Relaxed surfaces of MnKW2O8 (P-1)

Miller indices refer to the conventional cell with roughly a = 11.2 Å, b = 5.9 Å, c = 5.0 Å, alpha = 91.5°, beta = 77.9°, gamma = 103.6°. A slab's termination, or an adsorbate's site, needn't be the most stable one. Unless it was free, the lattice is the bulk crystal's, which may come from another functional.

A (1-20) slab (6 K, 6 Mn, 48 O and 12 W atoms), relaxed in r2SCAN with the first 24 atoms held:
72
Lattice="4.9695 0 0 0.9667 21.3363 0 0 0 23.6191" pbc="T T F"
O 2.013 2.601 5.839
O 1.497 18.822 5.89
O 1.185 13.962 6.653
O 2.118 7.125 6.848
O 4.632 1.229 6.882
O 2.661 11.629 7.038
O 0.583 9.41 7.146
O 3.868 19.93 7.076
W 1.16 2.138 7.261
K 3.503 4.908 7.269
W 2.299 19.07 7.377
Mn 4.092 10.547 7.491
K 4.727 16.017 7.536
W 1.732 12.954 7.934
O 0.772 3.645 8.085
W 1.57 8.203 8.072
O 2.544 17.475 8.058
Mn 4.681 21.273 8.162
O 2.167 0.96 8.307
O 5.091 11.853 8.277
O 3.141 9.238 8.426
O 1.247 20.173 8.487
O 3.184 13.917 8.561
O 5.086 7.208 8.76
O 0.699 13.883 9.415
O 2.578 7.223 9.62
O 3.195 3.353 9.656
O 4.533 0.908 9.847
O 2.663 11.853 9.788
O 4.95 17.602 9.793
O 0.67 9.262 9.917
O 3.515 19.974 9.989
W 4.173 12.948 10.08
W 4.086 8.086 10.22
Mn 2.056 21.119 10.188
K 1.373 5.17 10.536
K 1.66 15.751 10.803
W 3.664 2.26 10.897
Mn 1.626 10.546 10.93
W 4.416 18.685 11.025
O 5.111 11.688 11.113
O 2.119 1.082 11.2
O 3.181 9.439 11.251
O 3.7 14.066 11.315
O 0.943 19.824 11.348
O 0.225 3.107 11.485
O 4.544 6.995 11.467
O 2.902 17.776 11.658
O 2.705 3.185 12.373
O 5.378 17.701 12.537
O 2.471 11.512 12.598
O 4.641 1.116 12.721
O 0.562 9.391 12.724
O 3.452 19.789 12.835
Mn 3.986 10.405 12.89
O 1.979 6.703 12.954
W 1.235 2.187 13.053
O 1.187 14.203 13.103
W 1.871 18.704 13.177
Mn 4.545 21.125 13.474
W 1.418 12.574 13.726
W 1.571 8.21 13.764
K 3.909 15.573 13.766
K 4.193 5.45 13.881
O 2.198 0.956 13.972
O 4.81 11.729 14.003
O 0.938 19.999 14.065
O 3.066 9.117 14.16
O 0.696 3.262 14.282
O 2.405 17.674 14.446
O 0.713 7.74 15.183
O 2.214 12.776 15.225
